Relaxed structures: Im-3m Na(110) on C2/m NbAs2(10-1)

10 cells of Na(110) on 4 of NbAs2(10-1), with [1-13] along [010]; the film is strained by −0.9% and −2.7% in the plane and +1.5% along its normal. The learned potential PET-MAD placed the film on the substrate, for up to three pairs of terminations. DFT then relaxed up to 6 Å on each side of the interface, with the rest of the substrate held and the rest of the film rigid, and the same atoms of each slab alone.

The interface (As64Na40Nb32), relaxed in r2SCAN+rVV10:
136
Lattice="-6.809 0 0 -3.4045 -17.5212 0 0 0 38.4" pbc="T T F"
As -6.808 -9.094 6.934
As -3.403 -9.094 6.934
As -6.808 -0.333 6.934
As -3.403 -0.333 6.934
As -6.809 -14.203 7.415
As -3.405 -14.203 7.415
As -6.809 -5.443 7.415
As -3.405 -5.443 7.415
Nb -8.516 -16.083 8.081
Nb -5.111 -16.083 8.081
Nb -5.111 -7.322 8.081
Nb -1.707 -7.322 8.081
Nb -8.512 -10.302 8.603
Nb -5.108 -10.302 8.603
Nb -5.108 -1.541 8.603
Nb -1.703 -1.541 8.603
As -6.807 -12.347 8.961
As -3.402 -12.347 8.961
As -6.807 -3.587 8.961
As -3.402 -3.587 8.961
As -6.811 -17.361 9.795
As -3.407 -17.361 9.795
As -6.811 -8.6 9.795
As -3.407 -8.6 9.795
As -8.513 -14.886 10.457
As -5.109 -14.886 10.457
As -5.109 -6.125 10.457
As -1.704 -6.125 10.457
As -8.513 -11.16 11.108
As -5.109 -11.16 11.108
As -5.109 -2.4 11.108
As -1.704 -2.4 11.108
Nb -6.811 -13.146 11.598
Nb -3.407 -13.146 11.598
Nb -6.811 -4.385 11.598
Nb -3.407 -4.385 11.598
Nb -6.809 -16.144 12.184
Nb -3.405 -16.144 12.184
Nb -6.809 -7.383 12.184
Nb -3.405 -7.383 12.184
As -8.511 -9.363 12.716
As -5.107 -9.363 12.716
As -5.107 -0.602 12.716
As -1.702 -0.602 12.716
As -8.511 -14.4 13.36
As -5.107 -14.4 13.36
As -5.107 -5.639 13.36
As -1.702 -5.639 13.36
As -6.809 -11.96 14.078
As -3.405 -11.96 14.078
As -6.809 -3.199 14.078
As -3.405 -3.199 14.078
As -6.809 -16.997 14.723
As -3.405 -16.997 14.723
As -6.809 -8.236 14.723
As -3.405 -8.236 14.723
Nb -8.511 -10.216 15.254
Nb -5.107 -10.216 15.254
Nb -5.107 -1.455 15.254
Nb -1.702 -1.455 15.254
Nb -8.511 -13.198 15.862
Nb -5.107 -13.197 15.861
Nb -5.106 -4.436 15.856
Nb -1.701 -4.436 15.857
As -6.811 -15.163 16.309
As -3.406 -15.166 16.335
As -6.81 -6.403 16.314
As -3.405 -6.403 16.312
As -6.809 -11.434 17.004
As -3.405 -11.432 17.011
As -6.809 -2.673 17.006
As -3.405 -2.668 17.001
As -8.515 -9.005 17.648
As -5.101 -9.004 17.649
As -5.118 -0.219 17.65
As -1.693 -0.219 17.648
As -8.499 -13.976 18.529
As -5.117 -13.976 18.525
As -5.095 -5.244 18.502
As -1.706 -5.243 18.509
Nb -6.813 -16.044 18.773
Nb -3.404 -16.01 18.838
Nb -6.806 -7.287 18.786
Nb -3.4 -7.296 18.781
Nb -6.81 -10.164 19.387
Nb -3.405 -10.183 19.417
Nb -6.811 -1.406 19.398
Nb -3.405 -1.404 19.386
As -5.069 -3.268 20.14
As -8.502 -12.039 20.215
As -5.125 -12.043 20.206
As -1.712 -3.261 20.157
As -8.482 -17.152 20.602
As -5.141 -17.139 20.586
As -5.108 -8.37 20.587
As -1.69 -8.371 20.588
Na -6.791 -5.181 21.3
Na -6.844 -14.347 21.407
Na -3.382 -5.372 21.471
Na -3.423 -12.749 22.421
Na -6.817 -11.191 22.544
Na -5.442 -1.914 22.607
Na -2.066 -1.813 22.586
Na -3.451 -16.223 22.703
Na -3.386 -9.086 22.83
Na -6.789 -7.912 22.921
Na -6.81 -16.729 24.711
Na -0.875 -4.374 25.159
Na -4.653 -6.139 25.338
Na -5.917 -13.344 25.421
Na -8.948 -11.326 25.615
Na -9.582 -14.785 25.731
Na -5.348 -9.771 25.743
Na -3.937 -2.651 25.734
Na -0.284 -0.81 25.738
Na -1.632 -7.811 25.827
Na -8.538 -17.514 28.582
Na -4.794 -15.762 28.582
Na -7.858 -14.01 28.582
Na -4.113 -12.258 28.582
Na -7.177 -10.505 28.582
Na -3.432 -8.753 28.582
Na -6.496 -7.001 28.582
Na -2.751 -5.249 28.582
Na -5.815 -3.497 28.582
Na -2.07 -1.745 28.582
Na -6.666 -16.634 31.58
Na -2.921 -14.882 31.58
Na -5.985 -13.13 31.58
Na -2.24 -11.378 31.58
Na -5.304 -9.625 31.58
Na -1.559 -7.873 31.58
Na -4.623 -6.121 31.58
Na -0.878 -4.369 31.58
Na -3.942 -2.617 31.58
Na -0.197 -0.865 31.58

The strained slab of Im-3m Na(110) alone (Na40), relaxed in r2SCAN+rVV10:
40
Lattice="-6.809 0 0 -3.4045 -17.5212 0 0 0 22.4" pbc="T T F"
Na -4.814 -15.754 6.739
Na -7.864 -14.017 6.727
Na -4.118 -12.27 6.748
Na -7.19 -10.507 6.716
Na -3.444 -8.746 6.728
Na -6.5 -6.99 6.712
Na -2.751 -5.23 6.745
Na -5.841 -3.487 6.731
Na -8.549 -17.501 6.76
Na -2.095 -1.722 6.752
Na -6.678 -16.616 9.712
Na -2.939 -14.861 9.698
Na -5.982 -13.134 9.7
Na -2.218 -11.374 9.722
Na -5.299 -9.63 9.712
Na -1.557 -7.862 9.699
Na -4.628 -6.116 9.707
Na -0.878 -4.355 9.717
Na -3.947 -2.618 9.713
Na -0.2 -0.849 9.706
Na -8.543 -17.514 12.724
Na -4.798 -15.762 12.724
Na -7.862 -14.01 12.724
Na -4.117 -12.258 12.724
Na -7.181 -10.506 12.724
Na -3.437 -8.754 12.724
Na -6.5 -7.002 12.724
Na -2.756 -5.25 12.724
Na -5.82 -3.497 12.724
Na -2.075 -1.745 12.724
Na -6.67 -16.634 15.722
Na -2.926 -14.882 15.722
Na -5.99 -13.13 15.722
Na -2.245 -11.378 15.722
Na -5.309 -9.626 15.722
Na -1.564 -7.874 15.722
Na -4.628 -6.122 15.722
Na -0.883 -4.369 15.722
Na -3.947 -2.617 15.722
Na -0.202 -0.865 15.722
